Relaxed surfaces of AlTaRu2 (Fm-3m)

Miller indices refer to the conventional cell with roughly a = 6.1 Å. A slab's termination, or an adsorbate's site, needn't be the most stable one. Unless it was free, the lattice is the bulk crystal's, which may come from another functional.

A (110) slab (7 Al, 14 Ru and 7 Ta atoms), relaxed in r2SCAN:
28
Lattice="4.3463 0 0 0 6.1465 0 0 0 27.9388" pbc="T T F"
Al 0 0 7.344
Ta 0 3.073 7.505
Ru 2.173 1.504 7.552
Ru 2.173 4.643 7.552
Ta 2.173 0 9.595
Ru 0 1.547 9.623
Al 2.173 3.073 9.611
Ru 0 4.6 9.623
Al 0 0 11.804
Ru 2.173 1.538 11.803
Ta 0 3.073 11.792
Ru 2.173 4.609 11.803
Ta 2.173 0 13.969
Ru 0 1.537 13.969
Al 2.173 3.073 13.969
Ru 0 4.61 13.969
Al 0 0 16.135
Ru 2.173 1.538 16.136
Ta 0 3.073 16.147
Ru 2.173 4.609 16.136
Ta 2.173 0 18.344
Ru 0 1.547 18.316
Al 2.173 3.073 18.328
Ru 0 4.6 18.316
Ru 2.173 1.504 20.387
Ta 0 3.073 20.433
Ru 2.173 4.643 20.387
Al 0 0 20.594

A (331) slab (16 Al, 32 Ru and 16 Ta atoms), relaxed in r2SCAN:
64
Lattice="4.3463 0 0 0 18.9449 0 0 0 26.1809" pbc="T T F"
Al 0 18.891 7.594
Ru 0 7.869 7.929
Ru 2.173 17.452 7.954
Ta 0 15.918 8.247
Ta 2.173 6.448 8.323
Ru 0 4.924 8.649
Ru 2.173 14.419 8.618
Al 2.173 3.417 8.772
Al 0 12.92 8.754
Ru 0 2.022 9.248
Ru 2.173 11.477 9.261
Ta 2.173 0.558 9.46
Ta 0 9.959 9.524
Ru 2.173 8.467 9.919
Ru 0 17.916 9.955
Al 0 6.968 10.298
Al 2.173 16.454 10.282
Ru 0 14.95 10.624
Ru 2.173 5.48 10.657
Ta 2.173 13.436 10.936
Ta 0 3.962 10.991
Ru 0 11.952 11.33
Ru 2.173 2.516 11.356
Al 0 0.999 11.666
Al 2.173 10.484 11.656
Ru 0 8.985 12.01
Ru 2.173 18.459 12.009
Ta 2.173 7.485 12.391
Ta 0 16.964 12.398
Ru 0 5.997 12.749
Ru 2.173 15.451 12.72
Al 2.173 4.484 13.115
Al 0 13.962 13.066
Ru 2.173 12.449 13.432
Ru 0 2.996 13.461
Ta 2.173 1.482 13.783
Ta 0 10.961 13.79
Ru 2.173 9.461 14.171
Ru 0 18.932 14.172
Al 0 7.962 14.525
Al 2.173 17.447 14.514
Ru 0 15.93 14.825
Ru 2.173 6.495 14.851
Ta 0 5.01 15.244
Ta 2.173 14.484 15.19
Ru 0 12.966 15.523
Ru 2.173 3.497 15.557
Al 0 1.992 15.899
Al 2.173 11.478 15.883
Ru 2.173 0.53 16.226
Ru 0 9.979 16.262
Ta 2.173 8.487 16.657
Ta 0 17.888 16.721
Ru 0 6.969 16.92
Ru 2.173 16.425 16.933
Al 2.173 5.527 17.427
Al 0 15.029 17.409
Ru 2.173 13.523 17.532
Ru 0 4.028 17.563
Ta 2.173 2.528 17.933
Ta 0 11.998 17.858
Ru 0 0.994 18.227
Ru 2.173 10.577 18.252
Al 2.173 18.5 18.587

A (111) slab (4 Al, 8 Ru and 4 Ta atoms), relaxed in r2SCAN with the first 6 atoms held:
16
Lattice="4.3463 0 0 -2.1731 3.764 0 0 0 28.2076" pbc="T T F"
Ru 2.173 1.255 11.886
Ta 0 0 12.773
Ru 0 2.509 13.66
Al 2.173 1.255 14.547
Ru 0 0 15.435
Ta 0 2.509 16.322
Al 0 0 7.631
Ru 0 2.509 8.434
Ta 2.173 1.255 9.149
Ru 0 0 10.183
Al 0 2.509 10.996
Ru 2.173 1.255 17.211
Al 0 0 18.094
Ru 0 2.509 18.972
Ta 2.173 1.255 19.816
Ru 0 0 20.619

A (100) slab (10 Al, 20 Ru and 10 Ta atoms), relaxed in r2SCAN:
40
Lattice="6.1465 0 0 0 6.1465 0 0 0 30.2663" pbc="T T F"
Ru 4.61 1.537 7.691
Ru 4.61 4.61 7.691
Al 3.045 0 8.96
Ta 6.087 0 8.98
Al 0.028 3.073 8.96
Ta 3.132 3.073 8.98
Ru 1.537 1.537 10.491
Ru 4.61 1.537 10.53
Ru 1.537 4.61 10.491
Ru 4.61 4.61 10.53
Ta 3.069 0 12.048
Ta 0.005 3.073 12.048
Al 0.025 0 12.069
Al 3.048 3.073 12.069
Ru 1.537 1.537 13.598
Ru 4.61 1.537 13.592
Ru 1.537 4.61 13.598
Ru 4.61 4.61 13.592
Al 3.075 0 15.133
Ta 6.14 0 15.133
Ta 3.079 3.073 15.133
Al 6.145 3.073 15.133
Ru 1.537 1.537 16.668
Ru 4.61 1.537 16.674
Ru 1.537 4.61 16.668
Ru 4.61 4.61 16.674
Al 0.025 0 18.197
Ta 3.069 0 18.218
Ta 0.005 3.073 18.218
Al 3.048 3.073 18.197
Ru 4.61 1.537 19.737
Ru 4.61 4.61 19.737
Ru 1.537 1.537 19.775
Ru 1.537 4.61 19.775
Al 3.045 0 21.306
Ta 6.087 0 21.287
Al 0.028 3.073 21.306
Ta 3.132 3.073 21.287
Ru 4.61 1.537 22.575
Ru 4.61 4.61 22.575
